Relaxed structures from a DFT study of an O vacancy in amorphous In-Ga-Zn oxide (In:Ga:Zn = 2:1:2)

They can include metastable forms and reference structures, such as a clean host or a free molecule. Learned potentials proposed many of the starting structures, and made any amorphous part.

A periodic cell (Ga14In28O90Zn28, charge +2), relaxed in r2SCAN:
160
Lattice="12.7584 0 0 0 12.7584 0 0 0 12.7584" pbc="T T T"
O 3.676 1.831 0.123
Zn 12.414 2.003 0.052
O 3.103 8.424 0.068
Zn 4.462 6.912 0.185
Zn 4.395 10.103 0.159
In 0.46 5.529 0.266
O 9.089 0.384 0.406
Zn 10.216 10.556 0.484
In 8.053 5.372 0.61
O 10.745 8.494 0.617
In 5.705 2.6 0.707
Ga 0.704 11.546 0.834
O 9.44 3.856 0.888
In 7.318 9.179 1.111
O 6.119 10.987 1.101
O 1.343 2.658 1.221
Zn 12.568 8.842 1.343
O 11.642 11.681 1.312
O 8.172 7.217 1.49
O 0.893 7.186 1.62
O 11.421 1.838 1.779
In 9.079 1.915 1.897
O 1.89 12.674 1.858
O 4.096 6.494 1.953
O 7.025 1.858 2.136
O 4.385 3.375 2.139
O 12.348 4.851 2.099
O 9.034 10.016 2.14
O 3.701 10.101 2.108
In 2.72 8.132 2.186
In 3.073 1.657 2.275
Zn 10.427 4.521 2.444
O 0.982 10.207 2.45
Ga 11.329 0.175 2.587
Zn 0.043 3.058 2.638
In 9.881 8.083 2.584
Ga 4.735 5.038 2.84
Ga 2.485 11.279 2.837
O 6.624 5.18 2.932
O 6.299 8.761 3.109
In 5.419 10.777 3.113
Zn 12.528 6.576 3.219
O 4.379 0.062 3.285
Zn 7.141 6.991 3.252
O 11.792 8.555 3.304
O 9.678 0.351 3.429
Zn 8.734 11.366 3.398
O 10.469 6.142 3.469
Zn 6.162 1.004 3.626
O 9.338 3.274 3.682
O 12.506 12.481 3.947
O 6.966 11.926 4.002
Zn 7.508 3.975 4.229
O 2.825 8.082 4.242
In 12.349 10.341 4.211
O 3.055 2.058 4.396
O 8.616 7.772 4.357
O 4.014 5.079 4.547
O 12.434 2.716 4.565
O 2.444 11.438 4.643
O 0.604 6.232 4.942
O 10.276 10.747 4.871
O 6.336 2.487 4.971
Zn 2.627 6.331 5.022
Ga 3.22 0.324 5.088
Zn 6.262 8.595 5.149
Ga 0.111 0.987 5.224
Ga 9.723 6.336 5.187
O 4.95 10.097 5.167
In 10.325 2.891 5.477
In 4.367 3.294 5.537
Zn 9.769 12.513 5.507
Zn 0.198 4.436 5.556
O 8.177 5.342 5.572
Zn 9.322 9.218 5.57
In 2.908 9.633 5.564
O 0.635 9.551 5.908
In 6.337 11.52 6.024
O 11.029 4.817 6.072
Zn 12.674 7.656 6.093
O 10.62 7.758 6.148
O 4.677 0.141 6.245
O 1.605 0.651 6.185
O 11.236 0.894 6.24
O 7.532 9.672 6.182
O 8.087 0.054 6.443
O 1.807 3.915 6.523
Zn 7.302 2.036 6.636
O 2.44 6.767 6.956
O 8.982 2.922 7.09
O 5.748 4.157 7.088
O 5.885 7.536 7.141
In 7.138 5.72 7.34
Zn 1.791 2.131 7.424
O 3.798 2.392 7.587
O 2.98 9.652 7.669
Ga 2.037 5.169 7.822
Zn 10.467 4.881 7.899
Ga 4.708 0.751 7.985
In 0.794 9.922 8.023
Ga 11.696 0.519 8.087
Zn 10.591 7.878 8.138
O 9.245 6.387 8.157
In 3.811 7.622 8.238
O 12.56 8.024 8.166
In 6.875 9.215 8.178
O 6.021 11.198 8.162
O 6.484 1.276 8.349
O 0.102 1.917 8.34
In 8.076 12.243 8.474
Ga 4.733 3.725 8.55
O 8.751 10.244 8.571
O 12.405 11.643 8.57
O 3.626 5.179 8.85
O 10.013 0.595 8.873
Zn 9.552 2.538 8.899
O 0.731 4.973 9.087
O 3.595 0.062 9.25
In 3.847 10.743 9.417
O 10.81 3.929 9.483
O 7.223 5.461 9.451
O 4.962 8.908 9.497
Zn 0.393 6.799 9.583
O 2.345 7.411 9.896
Ga 8.653 6.604 9.953
O 1.568 10.27 9.962
In 0.014 3.121 10.061
O 10.176 8.014 10.088
O 7.509 8.168 10.066
O 5.316 3.192 10.176
In 6.89 1.809 10.404
In 9.231 9.844 10.506
O 7.913 12.573 10.529
Zn 3.034 5.738 10.666
In 12.698 11.6 10.713
O 8.841 2.531 10.756
Zn 6.087 4.853 10.846
O 1.908 2.365 10.861
Ga 5.85 8.008 10.852
O 11.821 1.268 11.119
O 4.915 6.414 11.129
In 9.88 0.553 11.182
O 10.69 11.229 11.237
In 3.065 0.454 11.341
In 1.607 8.702 11.443
Zn 10.146 4.018 11.491
O 0.026 7.048 11.518
O 3.998 11.28 11.458
O 9.311 5.9 11.6
Zn 10.846 7.378 11.826
O 12.144 3.931 12.003
O 6.105 1.061 12.138
O 1.177 12.552 12.059
O 2.391 4.96 12.294
O 8.336 10.264 12.304
Ga 2.385 3.129 12.457
O 0.383 9.998 12.525
O 5.779 8.516 12.595
In 7.286 12.179 12.615
O 6.43 4.39 12.664

A periodic cell (Ga14In28O90Zn28, charge +2), relaxed in HSE06:
160
Lattice="12.7584 0 0 0 12.7584 0 0 0 12.7584" pbc="T T T"
O 3.667 1.819 0.119
Zn 12.313 2.164 0.111
O 3.108 8.396 0.095
Zn 4.501 6.919 0.193
Zn 4.371 10.117 0.158
In 0.476 5.562 0.299
O 9.1 0.415 0.405
In 8.126 5.369 0.509
Zn 10.224 10.567 0.484
O 10.763 8.511 0.628
In 5.72 2.62 0.697
Ga 0.677 11.598 0.765
O 9.447 3.857 0.918
In 7.324 9.22 1.041
O 6.108 11.032 1.043
O 1.352 2.665 1.268
O 11.638 11.729 1.281
O 8.175 7.208 1.41
Zn 12.575 8.853 1.369
O 0.906 7.2 1.647
O 11.409 1.886 1.843
O 1.915 12.633 1.782
In 9.075 1.935 1.911
O 4.135 6.479 1.963
O 7.031 1.842 2.109
O 4.38 3.358 2.111
O 12.332 4.879 2.133
O 9.027 10.016 2.122
O 3.668 10.094 2.111
In 2.761 8.088 2.204
In 3.094 1.63 2.262
Zn 10.409 4.529 2.482
O 0.905 10.214 2.467
Ga 11.341 0.197 2.584
In 9.845 8.089 2.566
Zn 0.07 3.097 2.685
Ga 2.41 11.238 2.814
Ga 4.701 4.999 2.864
O 6.29 8.796 2.905
O 6.567 5.157 3.013
In 5.388 10.864 3.034
Zn 7.064 6.971 3.075
O 4.408 0.094 3.249
Zn 12.501 6.591 3.245
O 11.739 8.541 3.326
O 9.69 0.358 3.424
Zn 8.748 11.387 3.367
O 10.384 6.173 3.482
Zn 6.18 1.031 3.625
O 9.32 3.279 3.719
O 12.513 12.478 3.937
O 6.973 11.915 3.979
In 12.33 10.331 4.212
Zn 7.502 4.009 4.299
O 8.496 7.811 4.326
O 2.83 8.07 4.253
O 3.077 2.035 4.385
O 3.945 5.019 4.548
O 12.437 2.708 4.596
O 2.502 11.414 4.613
Zn 6.587 8.796 4.824
O 10.278 10.757 4.857
O 6.334 2.484 4.995
O 0.595 6.228 4.958
Ga 3.228 0.312 5.08
Zn 2.623 6.331 5.071
O 5.037 10.077 5.076
Ga 0.112 0.974 5.225
Ga 9.64 6.371 5.188
In 10.347 2.898 5.479
In 3.009 9.627 5.538
Zn 9.789 12.526 5.506
In 4.367 3.271 5.554
Zn 0.195 4.439 5.609
Zn 9.365 9.238 5.602
O 8.15 5.373 5.659
O 0.629 9.537 5.873
In 6.355 11.516 5.998
O 11.026 4.805 6.075
Zn 12.638 7.655 6.072
O 10.572 7.756 6.139
O 4.676 0.093 6.232
O 1.613 0.628 6.161
O 7.565 9.663 6.209
O 11.266 0.87 6.259
O 8.103 0.038 6.439
Zn 7.321 2.007 6.644
O 1.786 3.883 6.572
O 2.483 6.723 7.007
O 9.011 2.886 7.077
O 5.716 4.158 7.105
Zn 1.802 2.083 7.434
In 7.085 5.718 7.418
O 5.852 7.468 7.464
O 3.819 2.327 7.579
O 2.98 9.641 7.634
Zn 10.409 4.882 7.882
Ga 2.052 5.134 7.862
Ga 4.729 0.673 7.981
In 0.808 9.875 7.957
Ga 11.731 0.468 8.1
O 12.55 8.006 8.148
O 6.078 11.225 8.109
O 9.257 6.416 8.188
Zn 10.588 7.884 8.157
In 6.84 9.225 8.184
O 6.483 1.26 8.349
In 3.827 7.618 8.287
O 0.15 1.834 8.407
In 8.078 12.228 8.468
Ga 4.721 3.662 8.558
O 8.732 10.232 8.575
O 12.428 11.573 8.558
O 10.047 0.549 8.876
Zn 9.601 2.491 8.884
O 3.605 5.081 8.906
O 0.732 4.963 9.111
O 3.598 0.023 9.254
O 10.835 3.909 9.437
O 7.29 5.419 9.497
In 3.711 10.719 9.49
Zn 0.416 6.792 9.577
O 4.912 8.996 9.558
O 2.368 7.378 9.915
O 1.551 10.147 9.93
Ga 8.655 6.633 9.964
In 0.02 3.12 10.072
O 10.172 8.061 10.112
O 7.496 8.177 10.089
O 5.349 3.182 10.177
In 6.909 1.81 10.385
In 9.213 9.871 10.5
O 7.934 12.579 10.522
O 8.837 2.53 10.717
Zn 3.043 5.695 10.69
In 12.706 11.405 10.684
Zn 6.08 4.854 10.847
Ga 5.828 8.035 10.841
O 1.903 2.388 10.896
O 4.926 6.427 11.123
In 9.893 0.564 11.182
O 11.706 1.498 11.189
O 10.7 11.237 11.214
In 2.984 0.481 11.335
Zn 10.188 4.009 11.401
O 0.053 7.071 11.527
In 1.625 8.641 11.478
O 3.844 11.296 11.503
O 9.372 5.903 11.574
Zn 10.875 7.411 11.821
O 1.074 12.554 11.947
O 12.167 4.041 12.009
O 6.138 1.103 12.13
O 2.393 4.961 12.34
O 8.354 10.312 12.294
Ga 2.378 3.133 12.5
O 0.415 10 12.512
O 5.766 8.549 12.577
In 7.304 12.234 12.617
O 6.448 4.419 12.681

A periodic cell (Ga14In28O90Zn28, charge +2), relaxed in r2SCAN:
160
Lattice="12.7584 0 0 0 12.7584 0 0 0 12.7584" pbc="T T T"
O 3.73 1.811 0.116
Zn 12.448 2.007 0.146
O 3.167 8.364 0.096
Zn 4.567 6.935 0.191
Zn 4.413 10.045 0.157
O 9.107 0.388 0.381
In 0.512 5.555 0.385
In 8.165 5.338 0.522
Zn 10.292 10.559 0.464
In 5.748 2.58 0.725
O 10.835 8.532 0.674
Ga 0.736 11.659 0.676
O 9.552 3.86 0.951
In 7.39 9.209 1.001
O 6.136 10.972 0.967
O 1.409 2.607 1.229
O 11.725 11.69 1.287
O 8.213 7.19 1.39
Zn 12.615 8.883 1.527
O 0.91 7.169 1.746
O 11.468 1.802 1.831
In 9.216 1.884 1.879
O 1.827 12.584 1.87
O 4.141 6.49 1.953
O 4.374 3.326 2.111
O 9.068 10.045 2.107
O 3.632 10.118 2.077
O 12.288 4.894 2.192
In 2.747 8.119 2.248
In 3.118 1.552 2.273
O 7.149 2.093 2.256
Ga 11.436 0.124 2.635
Zn 0.112 3.1 2.623
Zn 10.392 4.582 2.616
In 9.828 8.091 2.564
Ga 4.67 4.983 2.815
O 6.227 8.799 2.782
O 0.998 9.928 2.846
O 4.59 0.134 2.895
O 6.552 5.13 2.87
Ga 2.324 11.166 2.875
Zn 6.939 6.964 2.966
In 5.38 10.879 2.959
O 9.727 0.315 3.373
Zn 12.471 6.6 3.372
O 11.666 8.516 3.413
Zn 8.816 11.295 3.487
Zn 6.19 0.96 3.597
Zn 7.304 3.573 3.698
O 10.387 6.199 3.705
O 9.285 3.326 3.759
O 7.005 11.883 3.955
O 12.553 12.381 4.011
O 8.307 7.837 4.176
O 2.966 8.012 4.311
O 3.141 1.909 4.409
O 0.068 2.642 4.444
In 12.265 10.242 4.407
O 3.999 4.977 4.525
O 2.665 11.432 4.632
Zn 6.685 8.864 4.701
O 6.253 2.422 4.968
O 0.693 6.123 4.987
Zn 2.707 6.262 5.025
O 5.089 10.062 5.027
O 10.241 10.878 5.028
Ga 0.088 0.994 5.227
Ga 9.473 6.855 5.231
Ga 3.111 0.309 5.295
Zn 9.786 0.046 5.422
Zn 0.355 4.224 5.511
In 4.284 3.242 5.604
In 3.083 9.612 5.562
In 9.721 3.777 5.732
O 8.395 5.482 5.827
O 0.77 9.497 5.964
In 6.349 11.513 5.982
O 7.51 9.669 6.229
O 4.666 0.059 6.279
O 1.542 0.57 6.282
O 11.296 0.899 6.265
Zn 0.496 7.513 6.304
O 10.367 8.064 6.299
O 8.071 0.106 6.395
O 11.448 4.526 6.431
Zn 9.436 9.769 6.377
Zn 7.173 1.997 6.642
O 2.01 3.812 6.565
O 2.428 6.729 7.004
O 5.635 4.114 7.153
O 8.609 3.08 7.319
Zn 1.831 2.034 7.536
In 7.143 5.529 7.479
O 5.886 7.322 7.525
O 3.82 2.233 7.67
O 3.057 9.602 7.687
Ga 2.013 5.105 7.841
Ga 11.683 0.539 8.03
Ga 4.768 0.598 8.041
In 0.85 9.948 8.028
O 6.095 11.222 8.14
Zn 10.763 7.79 8.175
O 12.712 7.989 8.178
In 6.818 9.176 8.167
Zn 11.299 4.943 8.272
In 3.874 7.551 8.308
O 6.488 1.224 8.405
O 9.758 6.149 8.401
O 8.872 10.276 8.405
In 8.102 12.291 8.428
O 0.21 1.777 8.497
O 12.379 11.625 8.507
Ga 4.639 3.62 8.621
O 10.02 0.672 8.871
Zn 9.526 2.672 8.935
O 0.526 5.011 8.936
O 3.506 5.05 8.96
O 3.586 12.729 9.269
O 7.445 5.411 9.535
In 3.786 10.66 9.502
O 5.009 8.937 9.561
O 10.941 3.723 9.701
Zn 0.507 6.818 9.668
Ga 8.876 6.579 9.967
O 2.426 7.398 9.96
O 7.642 8.16 9.995
O 1.546 10.26 9.994
O 10.323 8.101 10.134
In 0.103 2.978 10.192
O 5.356 3.184 10.219
In 6.936 1.812 10.423
In 9.33 9.899 10.396
O 7.961 12.534 10.498
In 12.72 11.783 10.583
O 2.047 2.419 10.846
O 8.855 2.526 10.827
Zn 6.186 4.83 10.836
Zn 3.125 5.742 10.776
Ga 5.983 7.965 10.802
O 5.018 6.384 11.104
In 9.902 0.583 11.158
O 11.887 1.201 11.224
O 10.778 11.259 11.201
In 3.206 0.462 11.337
In 1.651 8.717 11.515
O 4.016 11.253 11.494
Zn 10.286 4.004 11.59
O 9.492 5.91 11.643
O 0.121 7.054 11.579
Zn 10.949 7.452 11.876
O 1.285 12.576 11.933
O 12.289 3.908 12.117
O 6.17 1.053 12.166
O 8.449 10.259 12.226
O 2.44 4.965 12.379
Ga 2.449 3.132 12.494
O 5.861 8.476 12.532
In 7.344 12.141 12.548
O 6.518 4.344 12.656
O 0.569 9.965 12.746

A periodic cell (Ga14In28O90Zn28, charge +2), relaxed in HSE06:
160
Lattice="12.7584 0 0 0 12.7584 0 0 0 12.7584" pbc="T T T"
O 3.739 1.806 0.105
O 3.159 8.374 0.105
Zn 12.42 2.035 0.165
Zn 4.578 6.967 0.198
Zn 4.412 10.06 0.17
O 9.102 0.418 0.373
In 0.512 5.551 0.388
In 8.197 5.347 0.49
Zn 10.297 10.543 0.465
In 5.765 2.608 0.71
O 10.831 8.52 0.682
Ga 0.73 11.65 0.678
O 9.541 3.872 0.977
In 7.388 9.218 0.998
O 6.149 10.986 0.966
O 1.419 2.595 1.242
O 11.722 11.704 1.28
O 8.216 7.186 1.377
Zn 12.615 8.87 1.528
O 0.919 7.163 1.745
O 1.848 12.567 1.847
O 11.457 1.815 1.851
In 9.213 1.897 1.879
O 4.134 6.486 1.95
O 4.375 3.328 2.078
O 9.062 10.033 2.104
O 3.634 10.101 2.095
O 7.15 2.099 2.248
O 12.286 4.898 2.193
In 3.139 1.539 2.26
In 2.752 8.105 2.255
Ga 11.429 0.13 2.63
Zn 0.123 3.105 2.634
Zn 10.386 4.591 2.638
In 9.823 8.091 2.566
Ga 4.652 4.977 2.814
O 6.232 8.805 2.769
O 0.981 9.947 2.833
O 4.595 0.123 2.883
O 6.518 5.135 2.913
Zn 6.946 6.96 2.945
Ga 2.325 11.159 2.869
In 5.383 10.879 2.95
O 9.724 0.323 3.365
Zn 12.47 6.597 3.384
O 11.658 8.515 3.411
Zn 8.822 11.299 3.478
Zn 6.19 0.958 3.586
Zn 7.293 3.567 3.69
O 10.37 6.213 3.73
O 9.27 3.355 3.791
O 7.002 11.872 3.948
O 12.543 12.374 3.999
O 8.297 7.841 4.166
O 2.947 8.019 4.32
O 3.177 1.892 4.394
O 0.109 2.623 4.447
In 12.261 10.238 4.398
O 3.964 4.949 4.514
O 2.671 11.43 4.621
Zn 6.679 8.871 4.691
O 6.245 2.414 4.971
O 0.695 6.116 4.998
Zn 2.708 6.262 5.036
O 5.086 10.068 5.014
O 10.24 10.873 5.013
Ga 0.106 0.976 5.221
Ga 9.453 6.888 5.246
Ga 3.133 0.3 5.288
Zn 9.81 0.046 5.42
Zn 0.36 4.206 5.526
In 4.285 3.232 5.599
In 3.088 9.625 5.551
In 9.687 3.847 5.749
O 8.377 5.543 5.906
O 0.758 9.505 5.959
In 6.36 11.507 5.966
O 7.49 9.659 6.238
O 4.679 0.034 6.272
O 1.565 0.562 6.264
O 11.339 0.842 6.276
Zn 0.52 7.516 6.308
O 10.33 8.086 6.324
O 8.086 0.076 6.389
O 11.445 4.5 6.427
Zn 9.416 9.793 6.379
Zn 7.195 1.957 6.62
O 2.017 3.794 6.587
O 2.438 6.713 7.026
O 5.584 4.15 7.139
O 8.646 3.01 7.28
Zn 1.853 2.006 7.535
In 7.016 5.608 7.457
O 5.816 7.387 7.524
O 3.852 2.192 7.663
O 3.035 9.62 7.676
Ga 2.032 5.085 7.858
Ga 4.801 0.541 8.041
Ga 11.708 0.513 8.041
In 0.843 9.943 8.018
O 6.108 11.262 8.116
Zn 10.777 7.808 8.186
O 12.724 7.998 8.183
In 6.79 9.221 8.174
Zn 11.348 4.918 8.274
In 3.83 7.61 8.314
O 6.503 1.22 8.406
O 8.853 10.3 8.415
In 8.108 12.304 8.426
O 0.242 1.734 8.518
O 9.857 6.146 8.456
O 12.397 11.601 8.531
Ga 4.638 3.585 8.614
O 10.042 0.64 8.873
Zn 9.551 2.638 8.906
O 0.544 5.011 8.943
O 3.496 4.988 8.991
O 3.612 12.713 9.286
O 7.43 5.479 9.482
O 4.981 8.98 9.567
In 3.711 10.657 9.553
O 10.975 3.67 9.678
Zn 0.525 6.812 9.666
Ga 8.88 6.602 9.94
O 2.437 7.392 9.976
O 7.612 8.188 9.968
O 1.537 10.214 9.995
O 10.285 8.141 10.147
In 0.106 2.927 10.207
O 5.413 3.2 10.193
In 6.95 1.806 10.417
In 9.298 9.928 10.398
O 7.968 12.534 10.498
In 12.703 11.729 10.601
O 8.861 2.521 10.794
Zn 6.209 4.854 10.814
Zn 3.145 5.728 10.78
Ga 5.965 7.99 10.791
O 2.035 2.397 10.876
O 5.028 6.401 11.109
In 9.903 0.587 11.157
O 10.764 11.257 11.199
In 3.169 0.463 11.344
O 11.874 1.2 11.253
Zn 10.299 4.014 11.533
In 1.64 8.695 11.538
O 3.97 11.266 11.521
O 9.488 5.906 11.613
O 0.12 7.052 11.583
Zn 10.948 7.473 11.86
O 1.264 12.541 11.914
O 12.288 3.916 12.113
O 6.208 1.082 12.174
O 8.441 10.272 12.23
O 2.423 4.953 12.379
Ga 2.449 3.125 12.513
O 5.863 8.5 12.521
O 6.55 4.36 12.64
In 7.355 12.16 12.556
O 0.55 9.962 12.732

A periodic cell (Ga14In28O90Zn28, charge +2), relaxed in r2SCAN:
160
Lattice="12.7584 0 0 0 12.7584 0 0 0 12.7584" pbc="T T T"
O 3.691 1.786 0.116
Zn 12.356 2.055 0.128
O 3.101 8.38 0.109
O 0.579 9.976 0.064
Zn 4.474 6.92 0.239
Zn 4.359 10.107 0.174
In 0.509 5.546 0.318
O 9.112 0.431 0.395
Zn 10.254 10.567 0.524
In 8.078 5.383 0.628
O 10.779 8.515 0.622
In 5.733 2.599 0.69
Ga 0.732 11.686 0.681
O 9.465 3.855 0.9
In 7.31 9.241 1.148
O 6.126 11.05 1.126
O 1.376 2.603 1.216
O 11.714 11.694 1.315
O 8.135 7.242 1.484
Zn 12.59 8.871 1.489
O 0.905 7.168 1.685
O 11.432 1.827 1.837
In 9.102 1.911 1.928
O 1.86 12.605 1.852
O 4.101 6.506 1.999
O 7.044 1.851 2.124
O 4.392 3.378 2.097
O 12.38 4.824 2.125
O 3.676 10.159 2.094
O 9.057 10.022 2.17
In 3.113 1.624 2.277
In 2.71 8.166 2.267
Zn 10.462 4.483 2.461
In 9.857 8.047 2.55
Ga 11.366 0.146 2.624
Zn 0.114 3.042 2.645
Ga 4.745 5.028 2.836
O 1.07 9.914 2.841
Ga 2.36 11.204 2.884
O 6.637 5.192 2.962
O 6.277 8.818 3.144
In 5.376 10.838 3.13
Zn 12.511 6.573 3.25
Zn 7.064 7.04 3.237
O 4.416 0.137 3.285
O 11.707 8.514 3.347
O 9.697 0.313 3.429
Zn 8.696 11.363 3.415
O 10.475 6.092 3.494
Zn 6.188 1.04 3.645
O 9.365 3.256 3.71
O 6.96 11.954 4.027
O 12.534 12.43 3.979
Zn 7.538 3.994 4.26
O 8.597 7.748 4.319
O 3.065 8.115 4.319
In 12.315 10.268 4.319
O 3.071 2.09 4.401
O 12.527 2.697 4.536
O 4.02 5.084 4.533
O 2.496 11.5 4.67
O 0.685 6.258 4.926
O 10.292 10.731 4.929
O 6.345 2.515 4.999
Zn 2.705 6.388 5.046
Ga 3.275 0.363 5.099
Ga 0.159 0.973 5.211
Ga 9.68 6.383 5.165
Zn 6.109 8.591 5.204
O 4.93 10.178 5.196
Zn 0.361 4.406 5.403
In 10.354 2.954 5.523
Zn 9.297 9.19 5.519
Zn 9.802 12.522 5.492
In 4.369 3.343 5.559
O 8.273 5.28 5.633
In 2.899 9.688 5.619
O 0.675 9.523 5.977
O 10.644 7.71 6.11
O 7.53 9.644 6.143
In 6.377 11.485 6.062
O 1.639 0.698 6.213
O 11.253 0.943 6.193
O 11.274 4.725 6.173
Zn 12.7 7.594 6.154
O 4.728 0.155 6.269
O 1.908 3.972 6.516
O 8.127 12.748 6.464
Zn 7.344 1.94 6.596
O 2.424 6.846 6.978
O 8.973 2.831 7.058
O 5.676 4.299 7.098
O 5.775 7.573 7.068
In 7.128 5.801 7.316
Zn 1.788 2.2 7.407
O 3.806 2.45 7.601
Ga 2.041 5.245 7.814
O 3.001 9.756 7.763
Ga 11.677 0.636 8.028
Ga 4.736 0.865 7.962
Zn 11.601 4.646 7.995
O 8.597 7.264 8.028
Zn 10.466 7.992 8.074
O 12.467 8.024 8.149
In 7.144 9.008 8.147
In 0.767 9.936 8.057
O 6.172 11.062 8.211
O 6.522 1.267 8.332
O 0.045 2.097 8.292
In 3.798 7.71 8.251
O 12.474 11.803 8.461
In 8.18 12.199 8.492
Ga 4.716 3.802 8.57
O 8.917 10.226 8.601
O 10.036 0.678 8.89
Zn 9.513 2.702 8.869
O 0.552 5.067 8.904
O 3.538 5.175 8.925
O 3.725 0.076 9.246
In 4.283 10.806 9.305
O 7.418 5.395 9.431
O 5.036 8.842 9.51
O 10.863 3.939 9.559
Zn 0.379 6.913 9.608
Ga 8.635 6.727 9.947
O 2.337 7.425 9.927
O 10.211 7.947 10.092
O 1.126 10.128 10.058
In 0.039 3.029 10.186
O 5.373 3.245 10.156
O 7.545 8.254 10.316
In 6.915 1.822 10.369
O 7.929 12.585 10.524
In 9.275 9.814 10.575
In 12.634 11.746 10.587
O 8.856 2.569 10.743
Zn 3.1 5.814 10.747
O 1.973 2.392 10.821
Zn 6.219 4.878 10.829
Ga 5.849 8.057 10.95
In 9.868 0.6 11.165
O 11.854 1.245 11.174
O 4.998 6.406 11.181
In 3.18 0.418 11.302
O 10.71 11.26 11.255
O 4.045 11.21 11.38
Zn 10.142 4.068 11.514
In 1.587 8.717 11.517
O 9.319 5.925 11.621
O 0.041 7.03 11.555
Zn 10.856 7.346 11.863
O 1.255 12.558 11.903
O 6.102 1.067 12.095
O 12.17 3.925 12.059
O 2.408 4.938 12.311
O 8.375 10.315 12.355
Ga 2.416 3.103 12.457
In 7.308 12.213 12.632
O 6.484 4.374 12.654
O 5.742 8.562 12.686

A periodic cell (Ga14In28O90Zn28, charge +2), relaxed in HSE06:
160
Lattice="12.7584 0 0 0 12.7584 0 0 0 12.7584" pbc="T T T"
O 3.699 1.77 0.105
Zn 12.319 2.086 0.149
O 3.093 8.394 0.12
O 0.579 9.969 0.068
Zn 4.351 10.125 0.172
In 0.516 5.545 0.321
Zn 4.483 6.956 0.258
O 9.106 0.457 0.392
Zn 10.257 10.556 0.522
In 8.116 5.395 0.577
O 10.777 8.512 0.626
In 5.754 2.617 0.695
Ga 0.724 11.683 0.669
O 9.462 3.866 0.914
In 7.304 9.253 1.143
O 6.138 11.064 1.126
O 1.394 2.59 1.235
O 11.711 11.706 1.304
O 8.132 7.238 1.457
Zn 12.594 8.863 1.494
O 0.913 7.164 1.69
O 1.869 12.591 1.826
O 11.422 1.837 1.857
In 9.099 1.925 1.933
O 4.095 6.511 2.009
O 7.051 1.871 2.134
O 4.386 3.383 2.065
O 12.38 4.826 2.12
O 3.676 10.158 2.101
O 9.044 10.016 2.162
In 3.134 1.613 2.267
In 2.71 8.165 2.276
Zn 10.463 4.484 2.475
In 9.849 8.053 2.538
Ga 11.36 0.148 2.619
Zn 0.129 3.048 2.648
Ga 4.723 5.022 2.841
O 1.063 9.919 2.848
Ga 2.355 11.202 2.875
O 6.598 5.195 3.014
O 6.273 8.827 3.128
In 5.374 10.844 3.122
Zn 7.049 7.04 3.194
O 4.423 0.135 3.267
Zn 12.509 6.572 3.252
O 11.693 8.521 3.344
O 9.693 0.312 3.42
Zn 8.693 11.368 3.403
O 10.46 6.107 3.491
Zn 6.193 1.042 3.644
O 9.37 3.259 3.729
O 6.953 11.946 4.03
O 12.522 12.425 3.973
Zn 7.538 4.007 4.282
O 8.579 7.766 4.292
O 3.042 8.128 4.326
In 12.311 10.265 4.314
O 3.114 2.083 4.39
O 12.54 2.688 4.533
O 3.977 5.058 4.524
O 2.51 11.505 4.657
O 0.679 6.258 4.933
O 10.293 10.734 4.917
O 6.346 2.512 5.014
Ga 3.289 0.364 5.092
Zn 2.703 6.399 5.06
Ga 9.642 6.414 5.142
Ga 0.158 0.966 5.2
Zn 6.119 8.617 5.193
O 4.927 10.185 5.188
Zn 0.377 4.4 5.415
In 10.372 2.958 5.523
Zn 9.293 9.198 5.505
Zn 9.812 12.522 5.495
In 4.386 3.344 5.556
In 2.895 9.705 5.612
O 8.269 5.306 5.659
O 0.664 9.532 5.973
Zn 12.669 7.596 6.139
O 10.617 7.71 6.105
O 7.529 9.651 6.145
In 6.374 11.48 6.059
O 1.646 0.704 6.186
O 11.27 0.934 6.199
O 11.309 4.679 6.198
O 4.732 0.141 6.27
O 1.904 3.966 6.543
O 8.127 12.725 6.471
Zn 7.36 1.918 6.596
O 8.994 2.801 7.039
O 2.462 6.824 7.001
O 5.664 4.334 7.091
O 5.779 7.593 7.096
In 7.114 5.827 7.328
Zn 1.8 2.187 7.398
O 3.834 2.445 7.584
Ga 2.062 5.232 7.836
O 2.986 9.766 7.755
Ga 11.694 0.615 8.031
Ga 4.747 0.859 7.957
Zn 11.656 4.616 8.011
O 8.592 7.283 8.038
In 0.76 9.917 8.048
Zn 10.461 7.993 8.078
O 12.456 8.012 8.138
In 7.145 9.018 8.14
O 6.164 11.053 8.206
O 6.53 1.253 8.34
O 0.074 2.055 8.322
In 3.784 7.744 8.259
O 12.484 11.781 8.466
In 8.174 12.203 8.496
Ga 4.73 3.797 8.56
O 8.894 10.241 8.613
O 10.052 0.653 8.888
Zn 9.538 2.67 8.852
O 0.572 5.072 8.919
O 3.534 5.128 8.957
O 3.738 0.08 9.248
In 4.295 10.823 9.309
O 7.399 5.435 9.432
O 4.996 8.858 9.529
O 10.892 3.889 9.554
Zn 0.401 6.918 9.603
Ga 8.616 6.758 9.945
O 2.347 7.42 9.938
O 5.412 3.245 10.133
O 10.185 7.98 10.103
O 1.056 10.053 10.054
In 0.04 2.98 10.208
O 7.518 8.275 10.305
In 6.924 1.818 10.372
O 7.934 12.584 10.524
In 9.247 9.835 10.575
In 12.615 11.685 10.581
O 8.857 2.557 10.719
Zn 6.208 4.884 10.831
Zn 3.109 5.805 10.757
O 1.962 2.368 10.853
Ga 5.829 8.067 10.946
In 9.866 0.6 11.166
O 11.833 1.252 11.207
O 4.999 6.417 11.203
O 10.697 11.257 11.247
In 3.142 0.418 11.295
O 4.023 11.226 11.372
Zn 10.156 4.068 11.471
In 1.583 8.702 11.533
O 9.331 5.925 11.591
O 0.049 7.027 11.563
Zn 10.871 7.371 11.846
O 1.234 12.511 11.864
O 6.149 1.097 12.114
O 12.18 3.932 12.056
O 2.396 4.921 12.318
O 8.369 10.326 12.355
Ga 2.421 3.092 12.478
In 7.319 12.228 12.642
O 6.513 4.381 12.656
O 5.741 8.586 12.678
